Relaxed structures: Pa-3 MgTe2(110) on P-3m1 Er2O2Se(0001)

2 cells of MgTe2(110) on 11 of Er2O2Se(0001), with [1-10] along [5-4-10]; the film is strained by +1.4% and −4.9% in the plane and +1.5% along its normal. The learned potential PET-MAD placed the film on the substrate, for up to three pairs of terminations. DFT then relaxed up to 6 Å on each side of the interface, with the rest of the substrate held and the rest of the film rigid, and the same atoms of each slab alone.

The interface (66 Er, 36 Mg, 66 O, 33 Se and 72 Te atoms), relaxed in r2SCAN+rVV10:
273
Lattice="-1.8836 9.7874 0 -13.1851 -3.2625 0 0 0 57.6" pbc="T T F"
O -13.185 -1.088 7.083
O -9.418 -1.088 7.083
O -5.651 -1.088 7.083
O -11.302 2.175 7.083
O -7.534 2.175 7.083
O -3.767 2.175 7.083
O -13.185 5.437 7.083
O -9.418 5.437 7.083
O -5.651 5.437 7.083
O -1.883 5.437 7.083
O -3.767 8.7 7.083
Er -11.303 -2.176 7.667
Er -13.186 1.087 7.667
Er -9.419 1.087 7.667
Er -5.652 1.087 7.667
Er -1.885 1.087 7.667
Er -11.303 4.349 7.667
Er -7.536 4.349 7.667
Er -3.768 4.349 7.667
Er -9.419 7.612 7.667
Er -5.652 7.612 7.667
Er -1.885 7.612 7.667
Se -11.302 0.002 9.671
Se -7.535 0.002 9.671
Se -3.767 0.002 9.671
Se 0 0.002 9.671
Se -13.185 3.264 9.671
Se -9.418 3.264 9.671
Se -5.651 3.264 9.671
Se -1.884 3.264 9.671
Se -11.302 6.527 9.671
Se -7.535 6.527 9.671
Se -3.767 6.527 9.671
Er -13.189 -1.089 11.674
Er -9.422 -1.089 11.674
Er -5.654 -1.089 11.674
Er -11.305 2.174 11.674
Er -7.538 2.174 11.674
Er -3.771 2.174 11.674
Er -13.189 5.436 11.674
Er -9.422 5.436 11.674
Er -5.654 5.436 11.674
Er -1.887 5.436 11.674
Er -3.771 8.699 11.674
O -11.301 -2.175 12.266
O -13.185 1.088 12.266
O -9.418 1.088 12.266
O -5.651 1.087 12.266
O -1.884 1.088 12.266
O -11.302 4.35 12.266
O -3.767 4.35 12.266
O -7.534 4.35 12.266
O -9.418 7.612 12.266
O -5.651 7.612 12.266
O -1.884 7.612 12.266
O -13.185 -1.088 13.95
O -9.418 -1.088 13.95
O -5.651 -1.087 13.95
O -11.302 2.175 13.95
O -7.534 2.175 13.95
O -3.767 2.175 13.95
O -13.185 5.437 13.95
O -9.418 5.438 13.95
O -5.651 5.438 13.95
O -1.884 5.437 13.95
O -3.767 8.7 13.95
Er -11.301 -2.175 14.507
Er -13.185 1.088 14.507
Er -9.418 1.088 14.507
Er -5.651 1.087 14.507
Er -1.884 1.088 14.507
Er -11.302 4.35 14.507
Er -3.767 4.35 14.507
Er -7.534 4.35 14.507
Er -9.418 7.612 14.507
Er -5.651 7.612 14.507
Er -1.884 7.612 14.507
Se -11.302 0 16.464
Se -7.534 0 16.464
Se -3.767 0 16.464
Se 0 0 16.464
Se -13.185 3.263 16.464
Se -9.418 3.263 16.464
Se -5.651 3.262 16.464
Se -1.884 3.263 16.464
Se -11.302 6.525 16.464
Se -7.534 6.525 16.464
Se -3.767 6.525 16.464
Er -13.185 -1.088 18.421
Er -9.418 -1.088 18.421
Er -5.651 -1.087 18.421
Er -11.302 2.175 18.421
Er -7.534 2.175 18.421
Er -3.767 2.175 18.421
Er -13.185 5.437 18.421
Er -9.418 5.438 18.421
Er -5.651 5.438 18.421
Er -1.884 5.437 18.421
Er -3.767 8.7 18.421
O -11.301 -2.175 18.978
O -13.185 1.088 18.978
O -9.418 1.088 18.978
O -5.651 1.087 18.978
O -1.884 1.088 18.978
O -11.302 4.35 18.978
O -3.767 4.35 18.978
O -7.534 4.35 18.978
O -9.418 7.612 18.978
O -5.651 7.612 18.978
O -1.884 7.612 18.978
O -13.185 -1.088 20.662
O -9.418 -1.088 20.662
O -5.651 -1.087 20.662
O -11.302 2.175 20.662
O -7.534 2.175 20.662
O -3.767 2.175 20.662
O -13.185 5.437 20.662
O -9.418 5.438 20.662
O -5.651 5.438 20.662
O -1.884 5.437 20.662
O -3.767 8.7 20.662
Er -11.302 -2.176 21.22
Er -13.181 1.088 21.214
Er -9.415 1.084 21.212
Er -5.65 1.087 21.222
Er -1.883 1.085 21.217
Er -7.531 4.349 21.211
Er -11.303 4.354 21.212
Er -3.767 4.353 21.219
Er -9.417 7.612 21.215
Er -5.65 7.615 21.219
Er -1.886 7.611 21.22
Se -11.292 0.005 23.196
Se -7.546 -0.008 23.153
Se -3.749 0.008 23.193
Se -13.176 3.251 23.179
Se -9.428 3.269 23.152
Se -5.636 3.281 23.186
Se -1.859 3.26 23.169
Se -11.3 6.537 23.166
Se -7.522 6.503 23.169
Se -3.779 6.544 23.195
Se -1.892 9.761 23.191
Er -13.148 -1.147 25.119
Er -5.657 -1.139 25.066
Er -11.257 2.187 25.147
Er -7.577 2.22 25.055
Er -3.693 2.222 25.113
Er -13.161 5.415 25.128
Er -9.423 5.453 25.11
Er -1.91 5.469 25.091
Er -9.412 -1.097 25.164
Er -5.651 5.43 25.233
Er -3.783 8.698 25.241
O -5.765 1.047 25.613
O -11.261 4.342 25.614
O -11.281 -2.241 25.656
O -13.258 1.071 25.704
O -9.351 1.107 25.673
O -1.836 1.104 25.719
O -7.58 4.362 25.721
O -3.711 4.369 25.661
O -9.395 7.624 25.691
O -5.686 7.605 25.668
O -1.868 7.607 25.789
Te -11.975 0.622 27.83
Te -5.007 1.539 27.802
Te -5.458 5.613 28.719
Te -11.99 3.939 28.829
Te -10.964 6.562 28.824
Te -4.332 8.171 28.822
Mg -1.565 7.687 29.247
Mg -7.323 1.167 29.355
Mg -8.194 6.147 29.352
Mg -0.753 2.781 29.469
Te -9.988 0.522 29.944
Te -3.367 2.171 30.108
Te -12.575 -2.76 30.413
Te -6.002 -1.059 30.454
Mg -9.963 -2.08 31.404
Mg -3.376 -0.42 31.444
Mg -11.071 2.82 31.423
Mg -4.484 4.478 31.406
Te -6.746 2.725 31.63
Te -8.788 4.548 31.591
Te -2.172 6.164 31.557
Te -13.321 1.081 31.726
Te -7.539 -1.43 32.722
Te -0.915 0.193 32.702
Te -12.237 5.12 32.908
Te -5.652 6.765 32.906
Te -11.045 -0.943 34.072
Te -4.453 0.689 34.072
Mg -7.258 1.174 34.068
Te -10.065 1.646 34.065
Mg -0.665 2.805 34.068
Te -3.472 3.277 34.065
Mg -8.201 6.064 34.072
Mg -1.609 7.696 34.072
Te -10.74 5.397 35.211
Te -4.147 7.029 35.211
Te -13.561 2.137 35.455
Te -6.968 3.768 35.455
Mg -10.082 -2.094 36.597
Mg -3.49 -0.463 36.597
Te -7.779 -0.329 36.599
Te -1.187 1.302 36.599
Mg -11.025 2.801 36.594
Mg -4.433 4.433 36.594
Te -14.271 5.933 36.59
Te -7.678 7.564 36.59
Te -8.49 3.47 37.74
Te -1.898 5.101 37.74
Te -11.317 0.206 37.982
Te -4.725 1.837 37.982
Mg -7.259 1.171 39.129
Mg -0.667 2.802 39.129
Te -11.987 3.951 39.129
Te -5.394 5.582 39.129
Mg -8.2 6.067 39.124
Te -11.006 6.54 39.122
Mg -1.607 7.699 39.124
Te -4.414 8.171 39.122
Te -9.798 0.504 40.268
Te -3.205 2.135 40.268
Te -12.619 -2.757 40.511
Te -6.026 -1.126 40.511
Te -13.329 1.039 41.647
Te -6.737 2.671 41.647
Mg -10.083 -2.092 41.651
Mg -3.491 -0.461 41.651
Mg -11.024 2.8 41.654
Mg -4.431 4.431 41.654
Te -8.721 4.564 41.655
Te -2.129 6.195 41.655
Te -7.549 -1.423 42.796
Te -0.956 0.208 42.796
Te -12.259 5.1 43.039
Te -5.667 6.731 43.039
Te -11.045 -0.943 44.185
Te -4.453 0.689 44.185
Mg -7.258 1.174 44.18
Te -10.065 1.646 44.178
Mg -0.665 2.805 44.18
Te -3.472 3.277 44.178
Mg -8.201 6.064 44.185
Mg -1.609 7.696 44.185
Te -10.75 5.375 45.338
Te -4.158 7.007 45.338
Te -13.57 2.122 45.506
Te -6.978 3.754 45.506
Te -7.791 -0.364 46.536
Te -1.198 1.267 46.536
Te -14.212 5.988 46.613
Te -7.62 7.619 46.613
Mg -11.151 2.804 46.807
Mg -4.559 4.435 46.807
Mg -10.02 -2.135 46.85
Mg -3.428 -0.504 46.85
Te -8.533 3.413 47.774
Te -1.94 5.044 47.774
Te -11.177 0.17 48.304
Te -4.585 1.801 48.304
Mg -7.307 1.144 48.846
Mg -0.715 2.775 48.846
Mg -8.265 6.016 48.805
Mg -1.672 7.647 48.805
Te -12.079 3.953 49.336
Te -5.486 5.584 49.336
Te -11.004 6.538 49.428
Te -4.411 8.169 49.428
Te -9.434 0.419 50.452
Te -2.841 2.05 50.452

The strained slab of Pa-3 MgTe2(110) alone (36 Mg and 72 Te atoms), relaxed in r2SCAN+rVV10:
108
Lattice="-1.8836 9.7874 0 -13.1851 -3.2625 0 0 0 35.84" pbc="T T F"
Te -11.61 0.325 6.58
Te -5.017 1.956 6.58
Te -11.954 3.929 7.571
Te -5.361 5.56 7.571
Te -10.882 6.524 7.686
Te -4.29 8.155 7.686
Mg -7.152 1.198 8.156
Mg -0.56 2.829 8.156
Mg -8.095 6.096 8.208
Mg -1.502 7.727 8.208
Te -9.875 0.54 8.732
Te -3.282 2.171 8.732
Te -12.529 -2.715 9.248
Te -5.937 -1.084 9.248
Mg -9.908 -2.114 10.214
Mg -3.315 -0.482 10.214
Mg -11.054 2.841 10.168
Mg -4.461 4.473 10.168
Te -8.733 4.506 10.412
Te -2.141 6.138 10.412
Te -13.278 1.06 10.487
Te -6.686 2.691 10.487
Te -7.492 -1.419 11.509
Te -0.9 0.213 11.509
Te -12.201 5.112 11.707
Te -5.608 6.743 11.707
Te -11.002 -0.949 12.866
Te -4.41 0.683 12.866
Mg -7.215 1.168 12.862
Te -10.022 1.64 12.859
Mg -0.623 2.799 12.862
Te -3.429 3.271 12.859
Mg -8.158 6.059 12.866
Mg -1.566 7.69 12.866
Te -10.697 5.392 14.005
Te -4.104 7.023 14.005
Te -13.518 2.131 14.248
Te -6.925 3.762 14.248
Mg -10.039 -2.1 15.391
Mg -3.447 -0.469 15.391
Te -7.737 -0.335 15.393
Te -1.144 1.296 15.393
Mg -10.982 2.795 15.388
Mg -4.39 4.427 15.388
Te -14.228 5.927 15.384
Te -7.636 7.558 15.384
Te -8.448 3.464 16.534
Te -1.855 5.096 16.534
Te -11.275 0.2 16.776
Te -4.682 1.831 16.776
Mg -7.217 1.165 17.923
Mg -0.624 2.796 17.923
Te -11.944 3.945 17.922
Te -5.352 5.576 17.922
Mg -8.157 6.061 17.918
Te -10.963 6.534 17.916
Mg -1.565 7.693 17.918
Te -4.371 8.165 17.916
Te -9.755 0.498 19.061
Te -3.163 2.129 19.061
Te -12.576 -2.763 19.305
Te -5.984 -1.132 19.305
Mg -10.041 -2.098 20.444
Mg -3.448 -0.467 20.444
Te -13.287 1.033 20.441
Te -6.694 2.665 20.441
Mg -10.981 2.794 20.447
Mg -4.389 4.425 20.447
Te -8.678 4.558 20.449
Te -2.086 6.19 20.449
Te -7.506 -1.429 21.59
Te -0.913 0.202 21.59
Te -12.216 5.094 21.832
Te -5.624 6.725 21.832
Te -11.002 -0.949 22.979
Te -4.41 0.683 22.979
Mg -7.215 1.168 22.974
Te -10.022 1.64 22.972
Mg -0.623 2.799 22.974
Te -3.429 3.271 22.972
Mg -8.158 6.059 22.979
Mg -1.566 7.69 22.979
Te -10.708 5.37 24.132
Te -4.115 7.001 24.132
Te -13.528 2.116 24.3
Te -6.935 3.748 24.3
Te -7.748 -0.37 25.33
Te -1.155 1.261 25.33
Te -14.169 5.982 25.407
Te -7.577 7.613 25.407
Mg -9.978 -2.141 25.644
Mg -3.385 -0.51 25.644
Mg -11.109 2.798 25.601
Mg -4.516 4.429 25.601
Te -8.49 3.407 26.568
Te -1.898 5.038 26.568
Te -11.135 0.164 27.098
Te -4.542 1.795 27.098
Mg -7.265 1.138 27.64
Mg -0.672 2.769 27.64
Mg -8.222 6.01 27.599
Mg -1.63 7.641 27.599
Te -12.036 3.947 28.129
Te -5.444 5.578 28.129
Te -10.961 6.532 28.222
Te -4.369 8.163 28.222
Te -9.391 0.413 29.246
Te -2.799 2.044 29.246
